Relaxed structures: WTeSe on Mo0.75W0.25Se2

In the stack, the two sheets are strained by up to about 3% to share a cell.

The stack (Mo21Se83Te27W34), relaxed in r2SCAN+rVV10:
165
Lattice="17.6378 0 0 -8.8189 15.2748 0 0 0 24.3205" pbc="T T F"
Se 3.781 0.728 7.011
Se 12.598 0.725 7.011
Se 0.629 1.82 7.011
Se 9.449 1.819 7.009
Se 6.299 2.908 7.011
Se 15.12 2.91 7.011
Se 3.149 4.001 7.008
Se 11.967 4.002 7.011
Se -0.001 5.09 7.01
Se 8.821 5.092 7.011
Se -3.15 6.182 7.008
Se 5.668 6.184 7.01
Se 2.521 7.274 7.01
Se 11.338 7.272 7.011
Se -0.631 8.366 7.01
Se 8.189 8.365 7.008
Se -3.778 9.456 7.01
Se 5.039 9.454 7.01
Se 1.89 10.547 7.008
Se 10.707 10.548 7.011
Se -1.261 11.636 7.01
Se 7.561 11.639 7.011
Se -4.41 12.729 7.009
Se 4.408 12.731 7.011
Se -7.56 13.818 7.011
Se 1.262 13.82 7.011
Se -1.891 14.913 7.011
Se 6.929 14.911 7.008
Mo 8.819 0.006 8.662
Mo 17.632 -0.001 8.663
W 5.669 1.092 8.663
Mo 14.492 1.086 8.663
Mo 2.522 2.188 8.662
Mo 11.332 2.181 8.663
W -0.629 3.273 8.662
Mo 8.193 3.269 8.663
Mo 5.035 4.364 8.661
Mo 13.861 4.368 8.662
Mo 1.895 5.451 8.66
W 10.709 5.455 8.664
Mo -1.265 6.544 8.659
Mo 7.562 6.553 8.662
Mo -4.405 7.631 8.661
W 4.41 7.639 8.661
Mo 1.262 8.734 8.658
Mo 10.073 8.727 8.663
W -1.89 9.819 8.66
Mo 6.933 9.816 8.662
Mo -5.038 10.916 8.662
Mo 3.773 10.911 8.66
Mo 0.632 11.997 8.66
W 9.448 12.001 8.664
Mo -2.527 13.091 8.661
Mo 6.301 13.099 8.663
Mo -5.666 14.179 8.663
W 3.148 14.184 8.663
Se 3.783 0.728 10.316
Se 12.596 0.726 10.317
Se 0.631 1.82 10.315
Se 9.447 1.819 10.32
Se 6.3 2.91 10.317
Se 15.121 2.908 10.315
Se 3.153 4.002 10.315
Se 11.968 4 10.317
Se 0.003 5.089 10.31
Se 8.822 5.093 10.318
Se -3.148 6.179 10.314
Se 5.67 6.188 10.314
Se 2.523 7.276 10.307
Se 11.339 7.269 10.316
Se -0.631 8.364 10.307
Se 8.189 8.366 10.318
Se -3.778 9.452 10.312
Se 5.038 9.458 10.311
Se 1.887 10.548 10.31
Se 10.707 10.546 10.316
Se -1.263 11.634 10.31
Se 7.56 11.64 10.316
Se -4.411 12.727 10.318
Se 4.405 12.733 10.313
Se -7.56 13.818 10.317
Se 1.257 13.821 10.313
Se -1.893 14.912 10.316
Se 6.929 14.912 10.319
Se 2.269 0.17 13.837
Se 8.151 0.172 13.837
Se 14.028 0.17 13.837
Se -0.673 1.868 13.838
Se 5.21 1.867 13.837
Se 11.089 1.868 13.836
Se 2.267 3.563 13.841
Se 8.149 3.563 13.836
Se 14.026 3.566 13.838
Se -0.674 5.263 13.843
Se 5.208 5.258 13.84
Se 11.087 5.263 13.836
Se -3.612 6.962 13.841
Se 2.268 6.956 13.846
Se 8.149 6.956 13.837
Se -0.67 8.658 13.846
Se 5.21 8.652 13.842
Se 11.088 8.657 13.838
Se -3.609 10.357 13.841
Se 2.272 10.352 13.845
Se 8.15 10.351 13.837
Se 5.212 12.048 13.84
Se -6.548 12.052 13.837
Se -0.666 12.053 13.843
Se -3.608 13.75 13.838
Se 2.273 13.748 13.84
Se 8.149 13.747 13.837
W 0.31 0.17 15.462
W 6.19 0.17 15.462
W 12.07 0.171 15.463
W 3.25 1.866 15.462
W 9.13 1.867 15.462
W 15.008 1.868 15.462
W 0.309 3.564 15.463
W 6.189 3.563 15.462
W 12.068 3.565 15.462
W -2.631 5.263 15.464
W 3.249 5.26 15.464
W 9.129 5.261 15.462
W 0.31 6.959 15.465
W 6.19 6.957 15.463
W 12.068 6.959 15.462
W -2.631 8.657 15.464
W 3.25 8.655 15.465
W 9.128 8.655 15.462
W -5.57 10.354 15.462
W 0.311 10.354 15.465
W 6.19 10.353 15.463
W -2.629 12.051 15.463
W 3.252 12.05 15.464
W 9.13 12.05 15.461
W -5.569 13.748 15.461
W 0.311 13.748 15.463
W 6.19 13.747 15.462
Te 2.27 0.17 17.33
Te 8.149 0.17 17.33
Te 14.028 0.17 17.33
Te -0.67 1.867 17.33
Te 5.209 1.867 17.33
Te 11.089 1.867 17.33
Te 2.27 3.564 17.33
Te 8.149 3.564 17.33
Te 14.028 3.564 17.33
Te -0.67 5.262 17.331
Te 5.209 5.261 17.331
Te 11.089 5.261 17.33
Te -3.609 6.959 17.331
Te 2.27 6.959 17.331
Te 8.149 6.959 17.33
Te -0.67 8.656 17.331
Te 5.209 8.656 17.33
Te 11.089 8.656 17.33
Te -3.609 10.353 17.331
Te 2.27 10.353 17.331
Te 8.149 10.353 17.33
Te -6.549 12.05 17.33
Te -0.67 12.05 17.331
Te 5.21 12.05 17.331
Te -3.609 13.747 17.33
Te 2.27 13.747 17.33
Te 8.149 13.747 17.33
